Relaxed point defects in TiTa2C2 (R-3m)

Each is one defect in a periodic cell, named by the atoms that it adds and removes. Nearby atoms may have rearranged, and its site needn't be the most stable one. Unless it was free, the lattice is the bulk crystal's, which may come from another functional.

Cu in place of one Ti atom (C24CuTa24Ti11), relaxed in r2SCAN:
60
Lattice="4.6651 -8.0801 0 1.555 6.2845 7.3805 -3.11 -7.1823 7.3805" pbc="T T T"
Ti 3.118 -5.4 0
Ti 1.547 -2.68 0
Cu 0 0 0
Ta 3.128 -7.197 2.438
Ta -0.004 -1.773 2.438
Ta 1.558 -4.487 2.462
Ta 3.109 -10.78 4.909
Ta 1.549 -8.078 4.909
Ta 0.019 -5.376 4.898
Ta 3.119 -5.38 4.91
Ta 1.566 -2.689 4.91
Ta -0.01 -0.006 4.919
Ta 3.096 0.006 4.905
Ta 1.553 2.678 4.905
Ta 4.696 -2.676 4.956
C 1.555 -11.679 6.109
C -0.007 -8.974 6.109
C 3.109 -8.978 6.099
C -1.504 -6.255 6.067
C 1.561 -6.281 6.1
C 4.66 -6.288 6.097
C 0.006 -3.588 6.1
C 3.12 -3.586 6.106
C 1.549 -0.9 6.097
C 4.618 -0.869 6.068
C 3.106 1.793 6.1
C 1.556 4.434 6.068
Ti 1.548 -9.879 7.379
Ti -0.008 -7.18 7.375
Ti 3.11 -7.183 7.381
Ti -1.557 -4.497 7.375
Ti 1.555 -4.489 7.381
Ti 4.667 -4.481 7.386
Ti 0 -1.795 7.381
Ti 3.118 -1.798 7.386
Ti 1.562 0.902 7.382
C 1.554 -13.412 8.693
C 0.004 -10.771 8.661
C -1.508 -8.109 8.693
C 1.561 -8.078 8.664
C -0.009 -5.392 8.655
C 3.104 -5.39 8.662
C -1.55 -2.689 8.664
C 1.549 -2.697 8.662
C 4.614 -2.723 8.694
C 0.001 0 8.662
C 3.117 -0.004 8.652
C 1.555 2.701 8.652
Ta 3.12 -8.972 9.842
Ta -1.586 -6.302 9.805
Ta 1.557 -11.656 9.857
Ta 0.014 -8.984 9.857
Ta 1.544 -6.289 9.851
Ta -0.009 -3.598 9.851
Ta 3.091 -3.602 9.864
Ta 1.561 -0.9 9.852
Ta 0.002 1.802 9.852
Ta 3.114 -7.205 12.323
Ta 1.552 -4.491 12.299
Ta -0.018 -1.781 12.323

Cu in place of one Ta atom (C24CuTa23Ti12), relaxed in r2SCAN:
60
Lattice="4.6651 -8.0801 0 1.555 6.2845 7.3805 -3.11 -7.1823 7.3805" pbc="T T T"
Ta 3.132 -7.191 2.474
Ta 1.556 -4.489 2.471
Ta 0.003 -1.772 2.474
Ta 3.117 -10.732 4.931
Ta 1.594 -8.095 4.931
Ta 0.002 -5.386 4.929
Ta 3.139 -5.401 4.922
Ta 1.557 -2.661 4.922
Ta 4.667 -2.692 4.898
Cu 0.005 0.003 4.871
Ta 3.07 -0.019 4.921
Ta 1.519 2.668 4.921
C 1.559 -11.665 6.092
C 0.007 -8.977 6.092
C 3.105 -8.981 6.1
C -1.556 -6.285 6.096
C 1.569 -6.289 6.098
C 4.666 -6.271 6.108
C 0.003 -3.576 6.098
C 3.102 -3.596 6.095
C 1.567 -0.904 6.108
C 4.659 -0.894 6.091
C 3.092 1.785 6.096
C 1.555 4.482 6.091
Ti 1.544 -9.882 7.403
Ti 0.005 -7.187 7.385
Ti 3.133 -7.189 7.365
Ti -1.557 -4.482 7.385
Ti 1.565 -4.483 7.38
Ti 4.663 -4.472 7.403
Ti 0.005 -1.773 7.365
Ti 3.123 -1.806 7.403
Ti 1.53 0.883 7.353
Ti 4.654 0.89 7.387
Ti 3.098 3.586 7.387
C 4.656 -2.698 8.648
C 0.005 0.003 8.639
C 1.555 -13.462 8.651
C -0.001 -10.774 8.65
C -1.551 -8.083 8.651
C 1.556 -8.082 8.654
C -0.009 -5.392 8.669
C 3.11 -5.389 8.662
C -1.556 -2.692 8.654
C 1.553 -2.693 8.662
C 3.121 -0.004 8.677
C 1.557 2.705 8.677
Ta 3.109 -8.978 9.842
Ta -1.57 -6.293 9.836
Ta 1.557 -6.288 9.845
Ta -0.002 -3.588 9.845
Ta 1.555 -0.898 9.849
Ta 0 1.796 9.849
Ta 1.551 -11.676 9.854
Ta -0.006 -8.979 9.854
Ta 3.11 -3.591 9.872
Ta 3.104 -7.175 12.29
Ta 1.549 -4.493 12.294
Ta 0.004 -1.805 12.29
Ti -1.553 -0.897 14.75

Cu in place of one C atom (C23CuTa24Ti12), relaxed in r2SCAN:
60
Lattice="4.6651 -8.0801 0 1.555 6.2845 7.3805 -3.11 -7.1823 7.3805" pbc="T T T"
Ti 0.002 0.001 0.003
Ta 3.135 -7.189 2.471
Ta 1.542 -4.496 2.455
Ta 0.007 -1.77 2.471
Ta 3.102 -10.763 4.907
Ta 1.56 -8.093 4.907
Ta -0.007 -5.391 4.912
Ta 3.109 -5.382 4.892
Ta 1.559 -2.697 4.892
Ta 4.654 -2.7 4.926
Ta 0.002 0.001 4.944
Ta 3.12 -0.009 4.889
Ta 1.552 2.707 4.889
C 1.553 -11.671 6.107
C -0.001 -8.98 6.107
C 3.108 -8.979 6.125
C -1.56 -6.288 6.106
C 1.542 -6.28 6.095
C 4.668 -6.273 6.101
C -0.003 -3.604 6.095
C 3.107 -3.593 6.104
C 1.567 -0.901 6.101
C 4.665 -0.899 6.106
C 3.125 1.804 6.082
C 1.553 4.489 6.106
Ti 2.984 -7.104 7.31
Ti 0.004 -1.944 7.31
Ti 1.685 0.973 7.301
Ti 0.012 -12.57 7.377
Ti -1.55 -9.865 7.377
Ti 1.556 -9.875 7.388
Ti -0.016 -7.188 7.386
Ti -1.567 -4.5 7.386
Ti 1.557 -4.488 7.382
Ti 4.668 -4.493 7.383
Ti 3.108 -1.791 7.383
Cu -0.001 -0.001 8.573
C 1.561 -13.469 8.652
C -0.005 -10.776 8.656
C -1.554 -8.074 8.652
C 1.538 -8.083 8.671
C -0.002 -5.388 8.661
C 3.103 -5.378 8.664
C -1.566 -2.706 8.671
C 1.559 -2.704 8.664
C 4.67 -2.69 8.655
C 3.13 -0.003 8.664
C 1.562 2.712 8.664
Ta 1.533 -11.69 9.848
Ta -0.027 -8.988 9.848
Ta 1.56 -6.289 9.841
Ta -0.002 -3.584 9.841
Ta 3.118 -3.586 9.847
Ta -1.55 -6.282 9.854
Ta 2.994 -9.045 9.958
Ta 1.669 -0.96 9.95
Ta 0.003 1.925 9.95
Ta 3.112 -7.181 12.305
Ta 1.57 -4.48 12.277
Ta 0.002 -1.794 12.305
